Relaxed structures from a DFT study of the gas-phase insertion Si(CH3)3(N(CH3)2) + SiH2 → CH3N(CH3)Si(CH3)2SiH2CH3

They can include metastable forms and fragments. Learned potentials proposed many of the starting structures.

A free molecule (5 C, 17 H, 1 N and 2 Si atoms, singlet), relaxed in ωB97X-D3(BJ):
25
pbc="F F F"
C 0.084 -1.757 -2.469
H 0.479 -2.132 -3.425
H -1.016 -1.772 -2.521
H 0.388 -2.451 -1.67
Si 0.695 -0.022 -2.087
H 0.273 0.913 -3.173
H 2.189 -0.008 -2.081
Si -0.179 0.719 -0.053
C -2.018 1.029 -0.246
H -2.46 1.471 0.661
H -2.561 0.099 -0.477
H -2.188 1.736 -1.073
C 0.644 2.329 0.46
H 0.494 3.109 -0.305
H 1.73 2.196 0.594
H 0.226 2.701 1.41
N 0.059 -0.563 1.095
C 1.379 -1.148 1.232
H 2.005 -0.626 1.985
H 1.921 -1.114 0.273
H 1.308 -2.208 1.539
C -0.702 -0.609 2.328
H -0.81 -1.652 2.678
H -1.714 -0.206 2.176
H -0.226 -0.033 3.149

The reactants' complex (5 C, 17 H, 1 N and 2 Si atoms, singlet), relaxed in ωB97X-D3(BJ):
25
pbc="F F F"
C 0.494 -1.787 0.713
H -0.134 -1.787 1.619
H 1.433 -2.322 0.912
H -0.032 -2.309 -0.096
N 0.814 -0.405 0.29
C 1.427 0.324 1.423
H 1.805 1.293 1.074
H 0.7 0.481 2.237
H 2.276 -0.26 1.805
Si -0.67 0.464 -0.322
C -0.299 2.282 -0.43
H -1.143 2.782 -0.934
H -0.184 2.746 0.562
H 0.611 2.463 -1.02
C -2.039 0.168 0.917
H -2.377 -0.879 0.927
H -1.75 0.449 1.942
H -2.905 0.792 0.64
C -1.147 -0.25 -1.97
H -1.26 -1.344 -1.938
H -2.118 0.18 -2.268
H -0.405 -0.004 -2.742
Si 2.161 -0.357 -1.205
H 1.584 -1.625 -1.824
H 3.157 -1.095 -0.312
